Relaxed crystal structures

CsTmCdTe3 (Cmcm), relaxed in PBE:
{"group": "Cmcm", "cell": {"a": 4.513, "b": 17.388, "c": 11.806}, "sites": [["Cs", "4c", 0, 0.2485, 0.25], ["Tm", "4a", 0, 0, 0], ["Cd", "4c", 0, 0.5375, 0.25], ["Te", "4c", 0, 0.9354, 0.25], ["Te", "8f", 0, 0.3815, 0.5443]]}

TlTmTe2 (R-3m), relaxed in PBE:
{"group": "R-3m", "cell": {"a": 4.411, "c": 24.594}, "sites": [["Tl", "3a", 0, 0, 0], ["Tm", "3b", 0, 0, 0.5], ["Te", "6c", 0, 0, 0.2366]]}

Tl4SnTe3 (I4/mcm), relaxed in PBE:
{"group": "I4/mcm", "cell": {"a": 8.936, "c": 13.385}, "sites": [["Tl", "16l", 0.1458, 0.6458, 0.1582], ["Sn", "4c", 0, 0, 0], ["Te", "4a", 0, 0, 0.25], ["Te", "8h", 0.334, 0.834, 0]]}

TlInTe2 (I4/mcm), relaxed in PBE:
{"group": "I4/mcm", "cell": {"a": 8.711, "c": 7.314}, "sites": [["Tl", "4a", 0, 0, 0.25], ["In", "4b", 0, 0.5, 0.25], ["Te", "8h", 0.1785, 0.6785, 0]]}

CsIrTe2 (R-3m), relaxed in PBE:
{"group": "R-3m", "cell": {"a": 4.206, "c": 24.687}, "sites": [["Cs", "3a", 0, 0, 0], ["Ir", "3b", 0, 0, 0.5], ["Te", "6c", 0, 0, 0.217]]}

KIrTe2 (R-3m), relaxed in PBE:
{"group": "R-3m", "cell": {"a": 4.153, "c": 23.175}, "sites": [["K", "3a", 0, 0, 0], ["Ir", "3b", 0, 0, 0.5], ["Te", "6c", 0, 0, 0.2216]]}

BiIrTe (P213), relaxed in PBE:
{"group": "P2_13", "cell": {"a": 6.61}, "sites": [["Ir", "4a", -0.0074, -0.0074, -0.0074], ["Bi", "4a", 0.6318, 0.6318, 0.6318], ["Te", "4a", 0.3744, 0.3744, 0.3744]]}

RbTlTe2 (I4/mcm), relaxed in PBE:
{"group": "I4/mcm", "cell": {"a": 9.065, "c": 7.671}, "sites": [["Rb", "4a", 0, 0, 0.25], ["Tl", "4b", 0, 0.5, 0.25], ["Te", "8h", 0.1736, 0.6736, 0]]}

RbInTe2 (I4/mcm), relaxed in PBE:
{"group": "I4/mcm", "cell": {"a": 9.06, "c": 7.533}, "sites": [["Rb", "4a", 0, 0, 0.25], ["In", "4b", 0, 0.5, 0.25], ["Te", "8h", 0.1682, 0.6682, 0]]}

IrSbTe (P213), relaxed in PBE:
{"group": "P2_13", "cell": {"a": 6.484}, "sites": [["Ir", "4a", 0.0018, 0.0018, 0.0018], ["Sb", "4a", 0.6276, 0.6276, 0.6276], ["Te", "4a", 0.3744, 0.3744, 0.3744]]}

TmRhTe (F-43m), relaxed in PBE:
{"group": "F-43m", "cell": {"a": 6.474}, "sites": [["Tm", "4a", 0, 0, 0], ["Te", "4b", 0.5, 0.5, 0.5], ["Rh", "4c", 0.25, 0.25, 0.25]]}

HfRuTe (F-43m), relaxed in PBE:
{"group": "F-43m", "cell": {"a": 6.298}, "sites": [["Hf", "4a", 0, 0, 0], ["Te", "4b", 0.5, 0.5, 0.5], ["Ru", "4c", 0.25, 0.25, 0.25]]}

LaIrTe (P213), relaxed in PBE:
{"group": "P2_13", "cell": {"a": 6.845}, "sites": [["La", "4a", 0.2255, 0.2255, 0.2255], ["Ir", "4a", 0.4584, 0.4584, 0.4584], ["Te", "4a", 0.7739, 0.7739, 0.7739]]}

IrSbTe (Pca21), relaxed in PBE:
{"group": "Pca2_1", "cell": {"a": 6.484, "b": 6.491, "c": 6.48}, "sites": [["Ir", "4a", 0.0021, 0.2477, 0], ["Sb", "4a", 0.6292, 0.8802, 0.6301], ["Te", "4a", 0.3761, 0.6266, 0.3772]]}
